Relaxed structures: β-Al0.75In0.25GaO3/β-Al1.5Ga0.5O3 on β-Al1.25Ga0.75O3(010)

Each layer is strained to the substrate's lattice, and an alloy is one ordered cell. In a superlattice, the layers' middles were held while the interfaces relaxed.

A superlattice of the two layers (Al31Ga21In4O84), relaxed in r2SCAN:
140
Lattice="5.69 0 0 -2.8887 11.6214 0 0 0 20.9572" pbc="T T T"
Ga 4.25 0.975 0.044
O 0.163 1.833 0.03
O 2.616 1.844 0.047
O 0.036 5.87 0.022
Al -0.083 7.745 0.04
O 0.076 9.65 0.041
Al -1.486 10.551 0.037
O 2.785 6.028 0.089
O 2.626 9.746 0.053
O 1.451 3.69 1.54
O 4.303 3.793 1.53
O 1.221 7.917 1.543
Al 1.443 9.783 1.548
O -1.475 11.524 1.502
Al 1.272 1.751 1.553
Ga 0.048 4.871 1.555
Ga 2.854 7.074 1.574
O -1.198 7.822 1.564
O 1.318 11.581 1.561
Ga 4.229 0.967 3.083
O 0.157 1.783 3.071
O 2.602 1.83 3.076
In 2.932 3.963 3.06
O 0.065 5.904 3.071
O 2.807 6.045 3.082
Al -0.077 7.755 3.077
O 0.121 9.627 3.078
O 2.597 9.66 3.073
Ga -1.494 10.551 3.057
Al 1.253 1.753 4.596
O 1.438 3.691 4.596
O 4.294 3.819 4.596
Ga 0.042 4.887 4.596
Ga 2.857 7.058 4.596
O -1.195 7.815 4.596
O 1.223 7.902 4.596
Al 1.442 9.763 4.596
O -1.476 11.54 4.596
O 1.321 11.562 4.596
Ga 4.226 0.951 6.127
O 0.151 1.783 6.127
O 2.605 1.832 6.127
In 2.928 3.963 6.127
O 0.067 5.901 6.127
O 2.812 6.052 6.127
Al -0.078 7.748 6.127
O 0.118 9.618 6.127
O 2.593 9.657 6.127
Ga -1.496 10.541 6.127
Ga 2.858 7.063 7.647
Al 1.263 1.766 7.651
O 1.453 3.691 7.673
O 4.29 3.807 7.677
Ga 0.046 4.873 7.653
O -1.192 7.811 7.656
O 1.222 7.901 7.662
Al 1.44 9.767 7.658
O -1.475 11.551 7.657
O 1.319 11.57 7.66
O 2.787 6.023 9.141
Ga 4.247 0.962 9.185
O 0.162 1.823 9.194
O 2.615 1.839 9.184
In 2.948 3.957 9.238
O 0.039 5.855 9.202
Al -0.081 7.726 9.187
O 0.12 9.617 9.189
O 2.591 9.699 9.174
Ga -1.485 10.555 9.19
O 4.212 0.003 10.745
Al 1.304 1.77 10.703
Ga 0.016 4.809 10.725
Ga 2.838 6.956 10.705
O -1.232 7.78 10.681
O 1.239 7.895 10.701
Al 1.45 9.792 10.695
O -1.441 11.545 10.735
O 1.504 3.71 10.832
O 4.178 3.847 10.905
O 2.779 5.799 12.141
Al 4.261 1.029 12.178
O 0.158 1.791 12.184
O 2.721 1.964 12.187
Al 2.892 3.907 12.236
O 0.052 5.886 12.192
Al -0.088 7.73 12.178
O 0.075 9.636 12.179
O 2.637 9.751 12.168
Al -1.48 10.553 12.182
O 4.214 0.061 13.649
Al 1.341 1.781 13.639
Ga -0.022 4.762 13.639
Ga 2.821 6.868 13.636
O -1.268 7.753 13.641
O 1.253 7.89 13.648
Al 1.457 9.82 13.646
O -1.417 11.536 13.641
O 1.548 3.737 13.655
O 4.066 3.884 13.676
Al 4.272 1.049 15.109
O 0.165 1.83 15.109
O 2.723 1.979 15.109
Al 2.891 3.911 15.109
O 0.032 5.847 15.109
O 2.77 5.775 15.109
Al -0.09 7.71 15.109
O 0.079 9.642 15.109
O 2.636 9.791 15.109
Al -1.47 10.573 15.109
O 4.214 0.071 16.571
Al 1.346 1.796 16.571
O 1.549 3.733 16.571
O 4.066 3.869 16.571
Ga -0.022 4.75 16.571
Ga 2.823 6.872 16.571
O -1.265 7.752 16.571
O 1.252 7.888 16.571
Al 1.455 9.825 16.571
O -1.413 11.55 16.571
Al 4.263 1.044 18.029
O 0.166 1.787 18.027
O 2.715 1.96 18.034
Al 2.885 3.911 17.983
O 0.054 5.89 18.008
Al -0.086 7.736 18.025
O 0.077 9.645 18.022
O 2.641 9.759 18.036
Al -1.477 10.566 18.033
O 2.778 5.803 18.067
O 4.183 3.842 19.297
O 1.502 3.714 19.365
O 4.207 0.011 19.45
Al 1.313 1.754 19.496
Ga 0.015 4.811 19.469
Ga 2.836 6.969 19.49
O -1.236 7.793 19.511
O 1.238 7.914 19.508
Al 1.455 9.808 19.508
O -1.446 11.51 19.516
In 2.944 3.964 20.945
